Relaxed crystal structures

Pu5Ru2Pt (I4/mcm), relaxed in r2SCAN:
{"group": "I4/mcm", "cell": {"a": 7.453, "c": 13.145}, "sites": [["Pu", "4c", 0, 0, 0], ["Pu", "16l", 0.1655, 0.6655, 0.1452], ["Ru", "8h", 0.3605, 0.8605, 0], ["Pt", "4a", 0, 0, 0.25]]}

MnRu6Si5 (Cmmm), relaxed in r2SCAN:
{"group": "Cmmm", "cell": {"a": 4.127, "b": 12.423, "c": 5.845}, "sites": [["Mn", "2a", 0, 0, 0], ["Ru", "4l", 0, 0.5, 0.2602], ["Ru", "8n", 0, 0.17, 0.2533], ["Si", "2d", 0, 0, 0.5], ["Si", "4i", 0, 0.3377, 0], ["Si", "4j", 0, 0.3323, 0.5]]}

MnRu6Si5 (P-3m1), relaxed in r2SCAN:
{"group": "P-3m1", "cell": {"a": 4.138, "c": 10.124}, "sites": [["Mn", "1a", 0, 0, 0], ["Si", "1b", 0, 0, 0.5], ["Si", "2d", "1/3", "2/3", 0.1604], ["Si", "2d", "1/3", "2/3", 0.6639], ["Ru", "2c", 0, 0, 0.26], ["Ru", "2d", "1/3", "2/3", 0.4185], ["Ru", "2d", "1/3", "2/3", 0.9066]]}

Ca2PuRu2 (C2/c), relaxed in r2SCAN:
{"group": "C2/c", "cell": {"a": 9.892, "b": 6.044, "c": 7.895, "beta": 97.94}, "sites": [["Ca", "8f", 0.1513, 0.1329, 0.1491], ["Pu", "4e", 0, 0.628, 0.25], ["Ru", "8f", 0.1271, 0.3642, 0.5204]]}

Ca2PuRu2 (I4/mmm), relaxed in r2SCAN:
{"group": "I4/mmm", "cell": {"a": 3.365, "c": 20.849}, "sites": [["Pu", "2a", 0, 0, 0], ["Ca", "4e", 0, 0, 0.1661], ["Ru", "4e", 0, 0, 0.427]]}

Pu5Ru2Pt (I4/mcm), relaxed in r2SCAN:
{"group": "I4/mcm", "cell": {"a": 10.816, "c": 6.05}, "sites": [["Pu", "4b", 0, 0.5, 0.25], ["Pu", "16k", 0.0867, 0.2222, 0], ["Pt", "4a", 0, 0, 0.25], ["Ru", "8h", 0.1545, 0.6545, 0]]}
